Relaxed crystal structures

AgTi3S6 (P-31c), relaxed in r2SCAN:
{"group": "P-31c", "cell": {"a": 5.95, "c": 12.779}, "sites": [["Ag", "2c", "1/3", "2/3", 0.25], ["Ti", "2b", 0, 0, 0], ["Ti", "4f", "1/3", "2/3", -0.0018], ["S", "12i", 0.0032, 0.3329, 0.6112]]}

NiTi3S6 (P-31c), relaxed in r2SCAN:
{"group": "P-31c", "cell": {"a": 5.898, "c": 11.382}, "sites": [["Ni", "2c", "1/3", "2/3", 0.25], ["Ti", "2b", 0, 0, 0], ["Ti", "4f", "1/3", "2/3", -0.0068], ["S", "12i", -0.0063, 0.3307, 0.6262]]}

NiTi3Te6 (P-31c), relaxed in r2SCAN:
{"group": "P-31c", "cell": {"a": 6.661, "c": 12.802}, "sites": [["Ni", "2c", "1/3", "2/3", 0.25], ["Ti", "2b", 0, 0, 0], ["Ti", "4f", "1/3", "2/3", 0.0015], ["Te", "12i", 0.0018, 0.3335, 0.6309]]}

NiTi3Te6 (P-31c), no spin, relaxed in r2SCAN:
{"group": "P-31c", "cell": {"a": 6.631, "c": 12.738}, "sites": [["Ni", "2c", "1/3", "2/3", 0.25], ["Ti", "2b", 0, 0, 0], ["Ti", "4f", "1/3", "2/3", 0.0019], ["Te", "12i", 0.0019, 0.3331, 0.6317]]}

Rh3TiTe6 (P-31c), relaxed in r2SCAN:
{"group": "P-31c", "cell": {"a": 6.988, "c": 11.334}, "sites": [["Ti", "2c", "1/3", "2/3", 0.25], ["Rh", "2b", 0, 0, 0], ["Rh", "4f", "1/3", "2/3", -0.0006], ["Te", "12i", 0.0043, 0.3328, 0.6183]]}

PdRh2TiTe6 (P-31c), relaxed in r2SCAN:
{"group": "P-31c", "cell": {"a": 7.032, "c": 11.433}, "sites": [["Ti", "2c", "1/3", "2/3", 0.25], ["Pd", "2b", 0, 0, 0], ["Rh", "4f", "1/3", "2/3", -0.0017], ["Te", "12i", 0.002, 0.339, 0.6191]]}

PdRh2TiTe6 (P-31c), no spin, relaxed in r2SCAN:
{"group": "P-31c", "cell": {"a": 7.033, "c": 11.419}, "sites": [["Ti", "2c", "1/3", "2/3", 0.25], ["Pd", "2b", 0, 0, 0], ["Rh", "4f", "1/3", "2/3", -0.0019], ["Te", "12i", 0.0012, 0.3391, 0.6197]]}

TiIr3Te6 (P-31c), relaxed in r2SCAN:
{"group": "P-31c", "cell": {"a": 7.045, "c": 11.178}, "sites": [["Ti", "2c", "1/3", "2/3", 0.25], ["Ir", "2b", 0, 0, 0], ["Ir", "4f", "1/3", "2/3", 0.0029], ["Te", "12i", 0.0085, 0.3337, 0.6179]]}

CoTi3S6 (P-31c), relaxed in r2SCAN:
{"group": "P-31c", "cell": {"a": 5.898, "c": 11.367}, "sites": [["Co", "2c", "1/3", "2/3", 0.25], ["Ti", "2b", 0, 0, 0], ["Ti", "4f", "1/3", "2/3", -0.0028], ["S", "12i", -0.0032, 0.3315, 0.6265]]}

Rh3TiTe6 (P-31c), relaxed in PBEsol:
{"group": "P-31c", "cell": {"a": 7.013, "c": 10.565}, "sites": [["Ti", "2c", "1/3", "2/3", 0.25], ["Rh", "2b", 0, 0, 0], ["Rh", "4f", "1/3", "2/3", 0.005], ["Te", "12i", 0.0137, 0.3335, 0.6248]]}

Rh3TiTe6 (P-31c), no spin, relaxed in r2SCAN:
{"group": "P-31c", "cell": {"a": 7.045, "c": 10.931}, "sites": [["Ti", "2c", "1/3", "2/3", 0.25], ["Rh", "2b", 0, 0, 0], ["Rh", "4f", "1/3", "2/3", 0.0053], ["Te", "12i", 0.0107, 0.3334, 0.6223]]}
